Relaxed surfaces of NaNb2O5 (Cmcm)

Miller indices refer to the conventional cell with roughly a = 3.9 Å, b = 10.6 Å, c = 10.7 Å. A slab's termination, or an adsorbate's site, needn't be the most stable one. Unless it was free, the lattice is the bulk crystal's, which may come from another functional.

A (023) slab (8 Na, 16 Nb and 40 O atoms), relaxed in r2SCAN:
64
Lattice="3.8437 0 0 1.9218 18.8412 0 0 0 26.0087" pbc="T T F"
O 3.844 2.713 7.531
O 1.922 9.055 7.538
O 3.844 5.584 7.892
Na 1.922 6.836 7.979
O 1.922 0.554 8.089
O 1.922 12.649 8.289
Nb 3.844 0.957 8.574
Nb 1.922 10.417 8.614
O 3.844 10.961 8.701
Nb 3.844 13.154 8.741
Nb 3.844 4.068 8.805
Na 3.844 17.17 8.918
O 3.844 14.957 9.212
O 1.922 4.14 9.412
O 1.922 18.094 9.685
O 3.844 2.041 9.971
O 1.922 6.928 10.33
O 1.922 9.73 10.416
O 3.844 12.966 10.676
O 3.844 4.743 10.973
Na 3.844 10.782 11.162
Nb 1.922 5.058 11.431
Nb 3.844 14.756 11.401
O 1.922 15.278 11.534
O 3.844 16.972 11.461
Nb 1.922 17.564 11.575
Nb 1.922 8.167 11.687
Na 3.844 2.57 12.058
O 3.844 8.541 12.172
O 3.844 0.399 12.296
O 1.922 6.378 12.744
O 1.922 3.603 12.768
O 3.844 14.006 13.24
O 3.844 11.231 13.264
O 1.922 17.211 13.713
O 1.922 9.068 13.836
Na 1.922 15.04 13.95
Nb 3.844 9.443 14.321
Nb 3.844 0.045 14.434
O 1.922 0.637 14.548
O 3.844 2.331 14.475
Nb 1.922 2.854 14.608
Nb 3.844 12.551 14.577
Na 1.922 6.828 14.846
O 1.922 12.866 15.035
O 1.922 4.644 15.333
O 3.844 7.879 15.593
O 3.844 10.682 15.678
O 1.922 15.568 16.038
O 1.922 18.356 16.324
O 3.844 13.469 16.597
O 1.922 2.653 16.797
Na 1.922 0.439 17.091
Nb 1.922 13.542 17.204
Nb 1.922 4.456 17.268
O 1.922 6.649 17.308
Nb 3.844 7.192 17.395
Nb 1.922 16.652 17.435
O 3.844 4.96 17.72
O 3.844 17.055 17.92
Na 3.844 10.773 18.03
O 1.922 12.026 18.117
O 3.844 8.554 18.471
O 1.922 14.896 18.478

A (021) slab (6 Na, 12 Nb and 30 O atoms), relaxed in r2SCAN:
48
Lattice="3.8437 0 0 1.9218 11.8867 0 0 0 30.0233" pbc="T T F"
O 1.85 10.566 8.231
Na 3.772 8.928 8.41
O 3.771 5.527 8.9
O 1.849 7.703 9.406
Nb 1.85 5.452 9.467
O 1.85 3.564 9.756
Nb 5.695 11.476 9.751
O 1.852 0.056 10.022
O 3.774 1.623 10.594
Nb 1.852 2.106 11.007
O 1.852 10.008 10.989
O 1.85 5.909 11.234
Nb 1.852 8.008 11.251
O 3.774 8.062 11.826
Na 3.773 10.548 12.105
O 1.855 3.171 12.505
O 1.855 0.73 12.742
Na 1.855 5.191 13.313
O 1.854 7.659 13.5
Nb 3.776 7.689 14.102
O 3.781 9.84 14.11
Nb 1.857 1.833 14.196
O 3.777 5.741 14.454
O 3.779 2.279 14.614
O 1.857 3.822 15.371
O 1.859 0.359 15.53
Nb 3.779 4.268 15.789
O 3.777 8.147 15.874
Nb 3.782 10.298 15.882
O 1.86 10.328 16.485
Na 3.78 0.91 16.671
O 3.781 5.371 17.242
O 3.781 2.929 17.48
Na 3.785 7.439 17.879
O 3.784 9.925 18.159
Nb 1.862 9.979 18.733
O 3.785 0.192 18.751
Nb 3.783 3.995 18.978
O 1.862 7.979 18.995
O 1.862 4.477 19.391
O 3.784 6.044 19.962
O 3.785 2.537 20.229
Nb 1.863 6.511 20.234
Nb 3.786 0.648 20.518
O 1.865 10.284 20.578
O 1.865 0.573 21.085
Na 3.786 9.06 21.574
O 1.864 7.422 21.753

A (101) slab (12 Na, 24 Nb and 60 O atoms), relaxed in r2SCAN:
96
Lattice="10.3367 0 0 0 11.3735 0 0 0 25.6726" pbc="T T F"
O 3.29 2.277 6.99
O 0.025 5.48 7.485
O 0.993 8.326 7.472
Na 9.104 9.071 7.731
O 4.975 10.982 7.831
Na 1.737 3.633 7.983
O 7.607 7.032 8.108
O 8.258 1.005 8.16
Nb 3.867 1.211 8.253
Nb 1.206 6.784 8.334
Na 3.2 9.369 8.347
O 2.858 5.739 8.583
O 2.266 0.039 8.668
Nb 6.667 0.153 8.723
Nb 8.851 5.696 8.689
O 5.582 1.818 8.84
O 7.16 9.612 9.1
O 8.566 3.864 9.217
O 0.478 2.341 9.503
O 4.763 8.089 9.478
Nb 6.582 7.77 9.737
Nb 9.019 1.979 9.774
O 3.163 1.918 10.009
O 1.883 7.543 10.051
Nb 1.462 0.597 10.324
O 5.596 5.953 10.294
Nb 3.769 6.301 10.257
O 9.948 0.239 10.393
O 8.334 6.464 10.437
O 7.161 0.666 10.505
Na 7.082 4.452 10.945
O 3.347 4.522 11.037
O 1.883 10.183 11.09
Na 8.384 10.203 11.092
O 9.879 8.758 11.649
O 8.444 2.485 11.661
Nb 3.815 2.778 11.693
O 7.048 8.242 11.671
Nb 1.351 8.442 11.735
O 5.619 3.101 11.774
O 1.916 1.439 12.115
O 3.296 7.143 12.071
O 4.721 0.85 12.242
Nb 6.502 1.23 12.294
Nb 8.996 6.909 12.261
O 0.446 6.567 12.355
Na 1.991 5.109 12.79
O 8.43 5.104 12.769
Na 3.177 10.811 12.883
O 7.075 10.816 12.904
O 4.722 9.353 13.318
Nb 9.003 3.316 13.378
O 0.448 3.696 13.431
Nb 6.509 9.011 13.412
O 3.252 3.107 13.558
O 1.873 8.777 13.601
O 9.886 1.446 13.899
Nb 3.817 7.478 13.938
Nb 1.353 1.768 13.979
O 7.061 2.062 14.012
O 5.626 7.162 14.024
O 8.457 7.678 14.002
O 1.822 0.024 14.636
O 3.285 5.737 14.582
Na 7.121 5.716 14.58
Na 8.423 0.094 14.728
O 8.344 3.88 15.167
O 7.171 9.456 15.236
Nb 3.706 3.95 15.349
O 5.557 4.307 15.279
Nb 1.4 9.619 15.416
O 9.909 9.967 15.379
O 3.286 8.377 15.621
O 2.005 2.629 15.664
Nb 6.486 2.567 15.899
Nb 8.923 8.15 15.936
O 4.69 2.205 16.17
O 0.406 7.831 16.194
O 6.939 0.682 16.455
O 8.345 6.308 16.573
O 9.923 2.728 16.833
Nb 8.838 4.394 16.949
O 2.902 4.507 17.004
Nb 6.654 10.224 16.983
O 2.31 10.181 17.089
Na 1.968 6.551 17.325
Nb 3.962 9.136 17.338
Nb 1.301 3.335 17.419
O 7.247 3.541 17.512
O 7.898 8.888 17.565
Na 3.431 0.914 17.69
O 0.194 4.938 17.841
Na 6.401 6.849 17.942
O 4.175 7.594 18.201
O 5.143 10.44 18.187
O 1.878 2.27 18.682

A (110) slab (6 Na, 12 Nb and 30 O atoms), relaxed in r2SCAN with the first 16 atoms held:
48
Lattice="5.5141 0 0 0 10.7043 0 0 0 24.2847" pbc="T T F"
O 5.311 5.902 11.013
O 5.311 10.155 11.013
O 1.028 2.676 11.47
Na 0.978 8.028 11.452
Nb 1.549 0.776 11.664
Nb 1.549 4.577 11.664
O 2.439 6.507 11.995
O 2.439 9.55 11.995
O 3.23 1.155 12.289
O 3.23 4.198 12.289
Nb 4.12 6.128 12.62
Nb 4.12 9.929 12.62
Na 4.691 2.676 12.833
O 4.642 8.028 12.814
O 0.359 0.55 13.272
O 0.359 4.802 13.272
O 1.291 5.796 7.52
Na 2.295 8.028 7.55
O 1.291 10.261 7.52
O 2.388 2.676 7.821
Nb 2.813 0.764 8.143
Nb 2.813 4.588 8.143
O 3.837 6.495 8.158
O 3.837 9.562 8.158
O 4.585 1.103 8.691
O 4.585 4.249 8.691
Nb 5.485 6.096 8.918
Nb 5.485 9.96 8.918
O 0.457 8.028 9.105
Na 0.48 2.676 9.216
O 1.757 0.655 9.733
O 1.757 4.698 9.733
O 3.912 6.007 14.552
O 3.912 10.05 14.552
Na 5.19 8.028 15.069
O 5.213 2.676 15.18
Nb 0.184 0.744 15.367
Nb 0.184 4.608 15.367
O 1.084 6.455 15.593
O 1.084 9.602 15.593
O 1.833 1.143 16.127
O 1.833 4.21 16.127
Nb 2.857 6.116 16.142
Nb 2.857 9.94 16.142
O 3.282 8.028 16.464
Na 3.375 2.676 16.735
O 4.378 0.444 16.764
O 4.378 4.908 16.764

A (133) slab (10 Na, 20 Nb and 50 O atoms), relaxed in r2SCAN:
80
Lattice="7.7429 0 0 0.8433 13.1843 0 0 0 25.0103" pbc="T T F"
O 4.978 12.051 7.383
O 6.82 4.115 7.472
O 7.809 11.827 7.948
Na 2.601 0.389 7.996
O 0.747 1.693 8.153
Nb 5.845 5.383 8.517
O 1.594 4.408 8.617
O 4.107 4.829 8.621
Na 2.658 6.669 8.619
O 5.725 7.269 8.625
Nb 1.254 10.268 8.557
Nb 6.063 11.543 8.648
Nb 7.91 3.207 8.849
O 2.468 8.857 8.754
O 7.171 9.625 8.984
O 2.495 11.54 9.257
O 3.668 1.989 9.422
Na 7.717 0.084 9.562
O 4.897 10.302 9.787
O 6.663 4.801 9.984
O 6.134 12.931 9.973
Nb 3.002 3.95 10.073
Nb 6.004 8.514 10.175
O 6.695 2.173 10.264
Nb 3.002 10.012 10.544
Nb 4.889 1.585 10.752
O 1.252 3.229 10.767
O 2.724 5.738 10.882
O 7.207 7.401 11.03
O 4.236 8.184 11.025
Na 0.504 5.496 11.302
O 4.248 3.404 11.392
O 0.832 0.473 11.563
O 1.899 8.869 11.845
O 6.641 9.644 11.845
Na 5.579 11.564 11.831
O 3.268 11.393 11.948
O 3.918 0.654 12.216
Nb 0.226 2.409 12.23
Nb 3.111 7.047 12.273
Nb 7.826 8.541 12.737
O 6.176 1.75 12.794
Nb 2.968 13.18 12.781
O 7.669 4.195 13.062
Na 5.358 4.024 13.179
O 4.296 5.944 13.165
O 1.296 6.719 13.166
O 1.52 1.931 13.448
O 6.69 12.184 13.619
Na 2.69 10.092 13.708
O 6.702 7.404 13.985
O 3.731 8.187 13.98
O 8.213 9.85 14.128
O 1.942 12.359 14.244
Nb 5.205 0.819 14.258
Nb 7.936 5.576 14.466
O 3.399 0.231 14.747
Nb 4.933 7.074 14.835
Nb 7.935 11.638 14.937
O 4.803 2.657 15.037
O 4.274 10.788 15.027
O 6.04 5.287 15.223
Na 2.377 2.319 15.448
O 6.426 0.415 15.588
O 0.699 4.048 15.753
O 3.766 5.963 16.026
Nb 3.027 12.381 16.161
O 0.726 6.731 16.257
Nb 4.874 4.045 16.363
O 5.212 8.319 16.385
Na 8.279 8.919 16.391
O 6.83 10.76 16.389
O 1.6 11.18 16.393
Nb 1.94 5.32 16.453
Nb 5.093 10.205 16.493
O 1.604 0.711 16.857
Na 7.493 2.015 17.014
O 3.128 3.761 17.062
O 4.118 11.473 17.538
O 5.959 3.538 17.627

A (001) slab (2 Na, 4 Nb and 10 O atoms), relaxed in r2SCAN with the first 5 atoms held:
16
Lattice="3.8437 0 0 1.9218 5.1683 0 0 0 24.0029" pbc="T T F"
O 1.922 1.927 10.636
Nb 3.844 1.372 10.862
O 1.922 4.747 11.241
O 3.844 1.928 12.762
Na 1.922 3.187 12.762
Na 3.844 1.981 7.361
O 1.922 3.056 7.611
O 3.844 0.416 8.894
Nb 1.922 3.769 9.277
O 3.844 3.29 9.625
O 1.922 4.784 14.261
Nb 3.844 1.475 14.706
O 1.922 1.948 14.857
O 3.844 3.302 16.001
Nb 1.922 3.893 15.993
O 3.844 0.444 16.59

A (041) slab (10 Na, 20 Nb and 50 O atoms), relaxed in r2SCAN:
80
Lattice="3.8437 0 0 1.9218 22.0237 0 0 0 29.9752" pbc="T T F"
O 3.855 13.109 8.297
Na 3.855 16.534 8.51
O 1.933 18.18 8.67
O 1.933 11.008 8.777
Nb 1.933 12.914 8.836
O 1.933 15.137 9.237
O 3.855 8.924 9.323
Nb 1.933 9.338 9.727
Nb 1.933 18.763 10.343
O 1.933 13.015 10.665
O 3.855 19.166 10.706
O 3.855 2.736 10.788
Na 3.855 6.052 10.935
O 1.933 7.57 11.049
Nb 1.933 15.059 11.103
O 1.933 0.631 11.182
Nb 1.933 2.543 11.331
O 1.933 17.072 11.254
O 1.933 10.075 11.397
O 1.933 20.581 11.59
O 1.933 4.721 11.717
O 3.855 14.997 11.677
Nb 3.855 20.97 12.089
Na 3.855 17.367 12.455
Na 1.933 11.9 12.561
Nb 1.933 8.42 12.722
O 1.933 2.617 13.148
O 3.855 8.743 13.204
O 1.933 14.256 13.233
O 3.855 19.259 13.503
Nb 1.933 4.7 13.589
O 1.933 6.679 13.672
O 3.855 12.181 13.78
Nb 3.855 14.163 13.828
O 3.855 21.703 13.778
O 3.855 4.604 14.174
O 1.933 10.093 14.283
O 3.855 16.263 14.272
Nb 3.855 10.464 14.784
Na 3.855 6.997 14.924
Na 1.933 1.491 15.005
Nb 3.855 20.047 15.145
O 1.933 20.418 15.646
O 3.855 14.248 15.657
O 1.933 3.884 15.756
Nb 3.855 16.348 16.101
O 3.855 18.33 16.149
O 3.855 8.809 16.151
O 3.855 1.809 16.258
Nb 3.855 3.788 16.341
O 3.855 11.252 16.426
O 1.933 16.255 16.696
O 3.855 21.769 16.725
O 3.855 5.871 16.782
Nb 0.011 0.068 17.207
Na 1.933 18.611 17.368
Na 3.855 13.144 17.474
Nb 3.855 9.542 17.84
O 3.855 3.767 18.213
O 1.933 9.931 18.339
O 3.855 15.513 18.253
O 1.933 20.437 18.532
Nb 3.855 5.945 18.599
O 3.855 7.857 18.748
O 1.933 13.439 18.675
Nb 1.933 15.452 18.826
O 3.855 0.917 18.88
Na 1.933 2.435 18.994
O 1.933 5.753 19.142
O 3.855 11.345 19.224
O 1.933 17.496 19.264
Nb 1.933 11.748 19.586
Nb 1.933 21.173 20.202
O 3.855 21.587 20.605
O 1.933 15.374 20.692
Nb 1.933 17.597 21.092
O 1.933 19.503 21.151
O 1.933 12.331 21.259
Na 3.855 13.975 21.42
O 3.855 17.402 21.631

A (221) slab (12 Na, 24 Nb and 60 O atoms), relaxed in r2SCAN:
96
Lattice="5.5141 0 0 1.3396 21.7097 0 0 0 26.1123" pbc="T T F"
O 4.331 5.559 7.388
Na 2.783 7.311 7.403
O 1.575 9.674 7.601
O 4.081 8.88 8.159
O 2.506 12.666 8.407
Nb 2.985 10.769 8.502
Nb 5.635 5.472 8.575
O 1.389 15.749 8.582
O 1.452 4.082 8.709
O 0.822 7.231 8.821
Nb 5.726 9.255 8.919
Na 2.375 18.018 8.887
O 4.794 11.042 9.003
Nb 2.904 14.482 9.071
O 3.883 16.367 9.249
O 1.35 20.275 9.257
O 4.7 14.079 9.467
O 3.883 19.509 9.669
Na 6.13 12.48 9.876
Nb 5.551 15.877 9.937
O 1.886 10.458 10.048
O 1.067 1.503 10.053
Nb 2.857 21.312 10.149
O 5.077 4.977 10.305
O 5.99 17.792 10.378
Nb 5.535 19.734 10.528
Nb 1.531 3.36 10.551
O 1.908 14.253 10.662
O 4.627 21.573 10.728
O 5.427 9.021 10.969
O 3.207 2.916 11.137
Na 0.974 6.878 11.163
O 2.305 5.189 11.422
Na 4.702 1.348 11.464
O 1.826 20.965 11.688
O 2.471 8.284 11.801
O 5.394 15.333 11.911
Nb 4 4.759 11.979
Nb 1.537 10.203 12.008
O 0.321 3.335 12.195
O 0.972 12.077 12.167
O 4.583 6.594 12.409
Nb 4.158 8.535 12.471
Nb 1.526 13.93 12.584
Na 6.528 17.414 12.593
O 5.352 19.6 12.579
O 3.234 10.459 12.655
O 2.45 15.809 12.985
O 3.219 13.467 13.127
O 5.832 9.677 13.534
Na 4.655 11.863 13.519
Nb 4.144 15.347 13.528
O 2.435 18.818 13.457
Nb 1.512 20.742 13.642
O 5.261 0.973 13.703
O 4.009 4.232 13.918
O 4.697 17.199 13.946
Nb 0.33 2.807 14.133
Nb 4.133 19.073 14.104
O 5.79 13.943 14.202
O 3.199 20.992 14.311
O 3.844 8.312 14.424
Na 5.143 6.219 14.649
O 2.025 2.378 14.691
Na 3.356 0.688 14.949
O 1.123 4.651 14.975
O 5.757 20.256 15.144
O 1.042 7.703 15.384
O 3.762 15.023 15.45
Nb 2.799 4.207 15.561
Nb 5.649 9.542 15.584
O 5.194 11.484 15.734
O 4.767 2.59 15.807
Nb 2.812 7.964 15.963
O 3.263 6.064 16.059
O 3.784 18.818 16.065
Nb 5.633 13.399 16.176
Na 5.054 16.796 16.237
O 1.786 9.767 16.444
O 0.969 15.197 16.645
O 4.32 9.001 16.856
O 1.786 12.909 16.863
Nb 2.766 14.794 17.042
O 6.39 18.235 17.109
Na 3.295 11.259 17.225
Nb 5.457 20.021 17.193
O 3.508 0.336 17.291
O 2.878 3.485 17.403
Nb 4.209 2.095 17.537
O 4.281 13.528 17.53
Nb 2.685 18.508 17.61
O 3.163 16.611 17.706
O 1.589 20.397 17.953
O 4.095 19.603 18.511
Na 1.547 0.256 18.709
O 5.513 2.007 18.725

A (150) slab (12 Na, 24 Nb and 60 O atoms), relaxed in r2SCAN:
96
Lattice="10.7043 0 0 0 10.9109 0 0 0 27.4126" pbc="T T F"
O 2.676 7.303 7.743
Na 8.028 5.439 7.841
O 0.189 9.137 8.245
O 5.163 9.137 8.245
Nb 0.886 7.353 8.442
Nb 4.466 7.353 8.442
O 6.363 6.549 8.798
O 9.694 6.549 8.798
Na 8.028 8.422 9.154
O 2.676 10.184 9.408
O 1.135 6.077 9.87
O 4.217 6.077 9.87
Nb 0.838 9.994 9.886
Nb 4.514 9.994 9.886
O 5.811 3.619 10.037
O 10.246 3.619 10.037
O 0.576 0.974 10.213
O 4.777 0.974 10.213
Nb 5.993 5.452 10.399
Nb 10.064 5.452 10.399
O 8.028 5.271 10.594
O 6.529 9.44 10.601
O 9.527 9.44 10.601
Na 8.028 2.773 10.707
O 2.676 2.808 10.944
Na 2.676 5.089 11.032
Nb 0.774 2.511 11.366
Nb 4.578 2.511 11.366
O 1.094 9.272 11.587
O 4.258 9.272 11.587
O 5.988 6.74 11.941
O 10.069 6.74 11.941
O 0.601 4.49 12.144
O 4.752 4.49 12.144
Nb 6.136 8.725 12.232
Nb 9.921 8.725 12.232
O 6.542 2.113 12.259
O 9.515 2.113 12.259
Na 2.676 8.335 12.703
O 8.028 8.469 12.758
O 1.106 1.706 13.019
O 4.246 1.706 13.019
Na 8.028 6.071 12.975
O 2.676 6.113 13.084
O 5.948 10.211 13.546
O 10.109 10.211 13.546
Nb 0.768 5.822 13.568
Nb 4.584 5.822 13.568
Nb 6.12 1.311 13.844
Nb 9.936 1.311 13.844
O 0.596 7.833 13.866
O 4.756 7.833 13.866
O 8.028 1.02 14.329
Na 2.676 1.062 14.438
O 6.458 5.427 14.393
O 9.598 5.427 14.393
O 2.676 9.575 14.654
Na 8.028 9.709 14.709
O 1.19 5.02 15.153
O 4.163 5.02 15.153
Nb 0.783 9.319 15.181
Nb 4.569 9.319 15.181
O 5.953 2.642 15.268
O 10.104 2.642 15.268
O 0.636 0.393 15.472
O 4.717 0.393 15.472
O 6.446 8.772 15.825
O 9.61 8.772 15.825
Nb 6.126 4.622 16.046
Nb 9.93 4.622 16.046
Na 8.028 2.044 16.38
O 8.028 4.325 16.468
Na 2.676 4.359 16.705
O 2.676 1.862 16.818
O 1.177 8.604 16.811
O 4.175 8.604 16.811
Nb 0.641 1.681 17.014
Nb 4.712 1.681 17.014
O 5.928 6.159 17.2
O 10.129 6.159 17.2
O 0.458 3.514 17.376
O 4.894 3.514 17.376
O 6.487 1.055 17.543
O 9.569 1.055 17.543
Nb 6.19 8.049 17.526
Nb 9.867 8.049 17.526
O 8.028 7.86 18.005
Na 2.676 9.622 18.259
O 1.011 0.584 18.615
O 4.342 0.584 18.615
Nb 6.238 10.691 18.971
Nb 9.819 10.691 18.971
O 5.542 8.907 19.168
O 10.515 8.907 19.168
Na 2.676 1.694 19.571
O 8.028 10.741 19.669

A (012) slab (10 Na, 20 Nb and 50 O atoms), relaxed in r2SCAN with the first 32 atoms held:
80
Lattice="3.8437 0 0 0 23.2803 0 0 0 27.09" pbc="T T F"
Nb 0 5.832 11.273
Nb 0 2.683 11.39
O 1.922 6.221 11.729
Na 1.922 0.196 12.242
O 1.922 11.79 12.218
O 0 14.992 12.163
O 0 19.029 12.334
Nb 1.922 19.626 12.389
O 1.922 9.003 12.489
O 0 4.101 12.551
Nb 0 16.759 12.651
O 1.922 17.356 12.706
O 0 1.315 12.821
Na 0 12.908 12.797
O 1.922 21.393 12.876
O 0 6.883 13.31
Nb 1.922 10.421 13.65
Nb 1.922 7.272 13.766
O 0 10.811 14.106
O 1.922 19.582 14.539
Na 0 4.786 14.619
O 0 16.379 14.594
O 1.922 0.338 14.71
Nb 0 0.935 14.765
O 1.922 8.691 14.927
O 0 13.593 14.865
Nb 1.922 21.348 15.027
O 0 21.946 15.082
O 1.922 5.904 15.198
Na 1.922 17.498 15.173
O 0 2.702 15.253
O 1.922 11.472 15.686
O 0 6.184 7.073
O 0 9.844 7.414
Na 1.922 14.367 7.427
O 1.922 2.725 7.799
Na 0 4.007 7.766
Nb 1.922 10.409 7.786
O 1.922 23.098 7.807
Nb 0 7.672 7.97
O 1.922 8.216 7.998
O 1.922 12.239 8.038
O 0 15.156 8.162
O 0 21.008 8.644
Nb 1.922 1.33 8.892
Nb 1.922 21.473 9.07
O 0 1.501 9.49
O 1.922 10.434 9.755
Na 0 18.935 9.8
O 0 7.222 9.851
Nb 0 15.049 9.968
O 0 4.429 10.086
O 1.922 14.455 10.068
Nb 1.922 12.264 10.294
O 0 12.789 10.33
O 1.922 22.75 10.289
O 1.922 19.96 10.442
Na 1.922 8.331 10.456
O 0 16.83 10.452
O 1.922 2.312 10.957
Nb 0 14.922 16.043
Nb 0 11.738 16.243
O 1.922 15.395 16.487
O 1.922 20.979 16.929
O 0 0.921 17.007
O 0 4.913 17.031
Nb 1.922 5.457 17.082
O 1.922 18.237 17.229
Nb 0 2.737 17.297
Na 1.922 9.119 17.294
O 0 13.254 17.314
O 0 10.355 17.353
Na 0 22.062 17.548
O 1.922 3.302 17.637
O 1.922 6.938 17.984
O 0 16.11 18.18
Nb 1.922 16.647 18.305
Nb 1.922 19.676 18.527
O 0 20.164 18.888
O 1.922 17.975 19.612

A (120) slab (14 Na, 28 Nb and 70 O atoms), relaxed in r2SCAN:
112
Lattice="10.7043 0 0 0 12.8819 0 0 0 26.437" pbc="T T F"
O 2.676 5.88 6.994
Na 8.028 5.843 7.285
Nb 1.086 5.672 8.034
Nb 4.267 5.672 8.034
O 6.344 4.945 8.302
O 9.712 4.945 8.302
O 5.782 1.741 8.421
O 10.275 1.741 8.421
Na 8.028 0.811 8.665
O 1.167 3.95 8.83
O 4.185 3.95 8.83
O 2.676 0.8 8.949
O 0.696 7.184 8.998
O 4.656 7.184 8.998
Nb 6.054 3.444 9.344
Nb 10.003 3.444 9.344
Nb 0.782 0.511 9.447
Nb 4.57 0.511 9.447
O 8.028 3.055 9.565
O 6.442 12.386 9.609
O 9.615 12.386 9.609
O 5.828 9.437 9.942
O 10.228 9.437 9.942
Na 2.676 2.974 9.974
Na 8.028 8.476 10.23
O 2.676 8.484 10.52
O 1.126 11.838 10.451
O 4.226 11.838 10.451
O 0.765 1.865 10.742
O 4.587 1.865 10.742
Nb 0.813 8.023 10.825
Nb 4.539 8.023 10.825
Nb 6.081 11.034 10.854
Nb 9.975 11.034 10.854
O 8.028 10.699 11.181
O 5.853 4.108 11.25
O 10.204 4.108 11.25
O 6.537 7.178 11.29
O 9.52 7.178 11.29
Na 2.676 10.616 11.406
Na 8.028 3.13 11.906
O 1.113 6.545 11.906
O 4.239 6.545 11.906
O 0.687 9.455 12.224
O 4.665 9.455 12.224
O 2.676 3.266 12.26
Nb 6.147 5.809 12.42
Nb 9.91 5.809 12.42
Nb 0.792 2.752 12.526
Nb 4.561 2.752 12.526
O 8.028 5.262 12.728
O 5.848 11.692 12.755
O 10.208 11.692 12.755
O 6.499 1.879 12.861
O 9.557 1.879 12.861
Na 2.676 5.456 12.963
Na 8.028 10.6 13.474
O 1.147 1.296 13.576
O 4.205 1.296 13.576
O 0.496 4.365 13.682
O 4.856 4.365 13.682
O 2.676 10.794 13.709
Nb 6.144 0.422 13.911
Nb 9.913 0.422 13.911
Nb 0.795 10.247 14.017
Nb 4.557 10.247 14.017
O 6.039 6.601 14.213
O 10.017 6.601 14.213
O 8.028 12.79 14.177
Na 2.676 0.045 14.531
O 6.465 9.511 14.531
O 9.591 9.511 14.531
Na 8.028 5.44 15.03
O 1.185 8.878 15.147
O 4.167 8.878 15.147
O 0.501 11.949 15.187
O 4.851 11.949 15.187
O 2.676 5.357 15.256
Nb 0.729 5.022 15.583
Nb 4.623 5.022 15.583
Nb 6.165 8.033 15.612
Nb 9.891 8.033 15.612
O 6.117 1.31 15.695
O 9.939 1.31 15.695
O 8.028 7.572 15.917
O 6.478 4.218 15.986
O 9.578 4.218 15.986
Na 2.676 7.58 16.207
Na 8.028 0.201 16.463
O 0.476 6.619 16.495
O 4.876 6.619 16.495
O 1.09 3.67 16.828
O 4.262 3.67 16.828
O 2.676 0.119 16.872
Nb 6.135 2.663 16.989
Nb 9.922 2.663 16.989
Nb 0.701 12.612 17.093
Nb 4.651 12.612 17.093
O 6.048 8.872 17.439
O 10.008 8.872 17.439
O 8.028 2.374 17.488
O 6.519 12.106 17.607
O 9.537 12.106 17.607
Na 2.676 2.364 17.771
O 0.429 1.433 18.016
O 4.923 1.433 18.016
O 0.992 11.111 18.135
O 4.36 11.111 18.135
Nb 6.438 10.384 18.403
Nb 9.619 10.384 18.403
Na 2.676 10.213 19.152
O 8.028 10.176 19.442

A (011) slab (6 Na, 12 Nb and 30 O atoms), relaxed in r2SCAN with the first 19 atoms held:
48
Lattice="3.8437 0 0 0 14.8805 0 0 0 26.6451" pbc="T T F"
O 1.922 5.797 11.193
O 0 11.096 11.166
O 1.922 1.214 11.698
O 0 13.823 11.799
Nb 1.922 7.315 12.219
O 0 7.864 12.462
O 1.922 9.567 12.644
Nb 0 10.116 12.886
O 1.922 3.608 13.306
O 0 1.336 13.407
O 1.922 6.335 13.94
O 0 11.634 13.913
Nb 1.922 1.56 13.964
Na 0 13.812 13.978
Na 0 7.21 14.846
Nb 1.922 4.581 14.86
O 0 9.387 14.91
O 1.922 14.686 14.884
O 0 4.804 15.416
O 0.007 2.317 7.465
Na 1.925 0.881 8.208
Nb 0.006 3.681 8.6
O 1.928 4.192 8.724
O 0.008 5.929 8.762
Nb 1.932 6.377 9.249
O 0 0.029 9.527
O 1.922 12.59 9.649
O 1.931 8.033 10.059
Nb 0 12.863 10.244
O 0.003 2.725 10.265
Na 1.922 10.251 10.273
Nb 0 0.95 11.194
Na 1.925 3.592 11.174
O 1.922 2.51 15.533
Nb 0 10.827 16.05
O 1.922 11.42 16.211
O 0 13.044 16.298
Nb 1.922 13.59 16.48
O 0.001 7.246 16.943
O 1.922 5.066 17.032
Nb 0 5.047 17.67
O 0 9.91 17.65
O 1.922 14.7 17.814
Na 1.922 2.123 17.903
O 0 3.367 18.235
Nb 0.002 8.061 18.515
O 1.921 8.271 18.991
O 0 6.121 19.185
